Relaxed surfaces of Hf2MoC3 (P-3m1)

Miller indices refer to the conventional cell with roughly a = 3.2 Å, c = 7.9 Å. A slab's termination, or an adsorbate's site, needn't be the most stable one. Unless it was free, the lattice is the bulk crystal's, which may come from another functional.

A (10-12) slab with F added as an adsorbate (24 C, 1 F, 16 Hf and 8 Mo atoms), relaxed in r2SCAN with the first 24 atoms held:
49
Lattice="6.4233 0 0 0 9.6112 0 0 0 21.8975" pbc="T T F"
C 0 3.21 6.237
C 3.212 3.21 6.237
Hf 1.606 1.554 6.3
Hf 4.817 1.554 6.3
C 0 6.487 6.327
C 3.212 6.487 6.327
C 0 9.498 6.272
C 3.212 9.498 6.272
Hf 1.606 4.846 6.361
Hf 4.817 4.846 6.361
Mo 1.606 7.981 6.559
Mo 4.817 7.981 6.559
C 1.606 1.588 8.509
C 4.817 1.588 8.509
C 1.606 7.94 8.519
C 4.817 7.94 8.519
Hf 0 3.237 8.577
Hf 3.212 3.237 8.577
C 1.606 4.867 8.553
C 4.817 4.867 8.553
Hf 0 9.594 8.592
Hf 3.212 9.594 8.592
Mo 0 6.346 8.66
Mo 3.212 6.346 8.66
Mo 1.481 4.856 10.74
Mo 4.938 4.857 10.74
Hf 1.601 1.581 10.799
Hf 4.82 1.58 10.798
C 6.422 3.235 10.846
C 3.21 6.304 10.835
C 3.209 3.242 10.881
C 6.42 6.352 10.883
Hf 1.582 7.929 10.851
Hf 4.838 7.93 10.851
C -0.001 9.606 10.897
C 3.211 9.6 10.88
Mo 3.209 3.192 12.813
Mo 6.42 3.271 12.827
C 1.588 4.717 13.042
C 4.836 4.721 13.041
Hf 3.212 6.328 13.022
Hf 3.211 0.012 13.096
Hf 6.422 0.063 13.107
C 1.621 1.721 13.105
C 4.801 1.718 13.105
C 1.618 8.014 13.159
C 4.803 8.015 13.159
Hf 6.422 6.393 13.423
F 0.004 6.282 15.341

A (10-12) slab with F added as an adsorbate (24 C, 1 F, 16 Hf and 8 Mo atoms), relaxed in r2SCAN with the first 24 atoms held:
49
Lattice="6.4233 0 0 0 9.6112 0 0 0 21.8975" pbc="T T F"
C 0 3.21 6.237
C 3.212 3.21 6.237
Hf 1.606 1.554 6.3
Hf 4.817 1.554 6.3
C 0 6.487 6.327
C 3.212 6.487 6.327
C 0 9.498 6.272
C 3.212 9.498 6.272
Hf 1.606 4.846 6.361
Hf 4.817 4.846 6.361
Mo 1.606 7.981 6.559
Mo 4.817 7.981 6.559
C 1.606 1.588 8.509
C 4.817 1.588 8.509
C 1.606 7.94 8.519
C 4.817 7.94 8.519
Hf 0 3.237 8.577
Hf 3.212 3.237 8.577
C 1.606 4.867 8.553
C 4.817 4.867 8.553
Hf 0 9.594 8.592
Hf 3.212 9.594 8.592
Mo 0 6.346 8.66
Mo 3.212 6.346 8.66
Mo 1.606 4.846 10.729
Mo 4.817 4.857 10.706
Hf 1.606 1.56 10.808
Hf 4.817 1.571 10.836
C 3.214 6.326 10.836
C 6.421 6.326 10.836
Hf 4.817 7.969 10.85
C 3.217 3.248 10.86
C 6.418 3.248 10.86
Hf 1.606 7.958 10.853
C 0.001 9.597 10.914
C 3.211 9.597 10.914
Mo 0.021 3.229 12.82
Mo 3.19 3.229 12.82
C 1.606 1.836 12.999
C 1.606 4.722 13.038
Hf 0.004 6.341 13.032
Hf 3.208 6.341 13.032
C 4.817 4.709 13.076
C 1.606 7.888 13.065
Hf 0.039 0.021 13.246
Hf 3.173 0.021 13.246
C 4.817 1.677 13.151
C 4.817 8.008 13.196
F 1.606 0.15 14.838

A (10-12) slab (24 C, 16 Hf and 8 Mo atoms), relaxed in r2SCAN with the first 24 atoms held:
48
Lattice="6.4233 0 0 0 9.6112 0 0 0 21.8975" pbc="T T F"
C 0 3.21 6.237
C 3.212 3.21 6.237
Hf 1.606 1.554 6.3
Hf 4.817 1.554 6.3
C 0 6.487 6.327
C 3.212 6.487 6.327
C 0 9.498 6.272
C 3.212 9.498 6.272
Hf 1.606 4.846 6.361
Hf 4.817 4.846 6.361
Mo 1.606 7.981 6.559
Mo 4.817 7.981 6.559
C 1.606 1.588 8.509
C 4.817 1.588 8.509
C 1.606 7.94 8.519
C 4.817 7.94 8.519
Hf 0 3.237 8.577
Hf 3.212 3.237 8.577
C 1.606 4.867 8.553
C 4.817 4.867 8.553
Hf 0 9.594 8.592
Hf 3.212 9.594 8.592
Mo 0 6.346 8.66
Mo 3.212 6.346 8.66
Mo 1.52 4.831 10.737
Mo 4.902 4.831 10.737
Hf 1.601 1.583 10.803
Hf 4.823 1.583 10.803
C 3.211 6.293 10.835
Hf 1.602 7.942 10.824
Hf 4.82 7.941 10.824
C 0 3.222 10.857
C 3.213 3.249 10.885
C 0 6.342 10.853
C 0 9.593 10.892
C 3.212 9.587 10.886
Mo 0.003 3.207 12.838
Mo 3.215 3.191 12.831
Hf 3.211 6.316 13.018
Hf 0 0.023 13.099
Hf 3.211 0.011 13.097
C 1.611 1.685 13.124
C 4.814 1.685 13.124
C 1.596 4.694 13.069
C 4.827 4.693 13.07
Hf 6.422 6.348 13.054
C 1.606 7.97 13.16
C 4.815 7.97 13.16
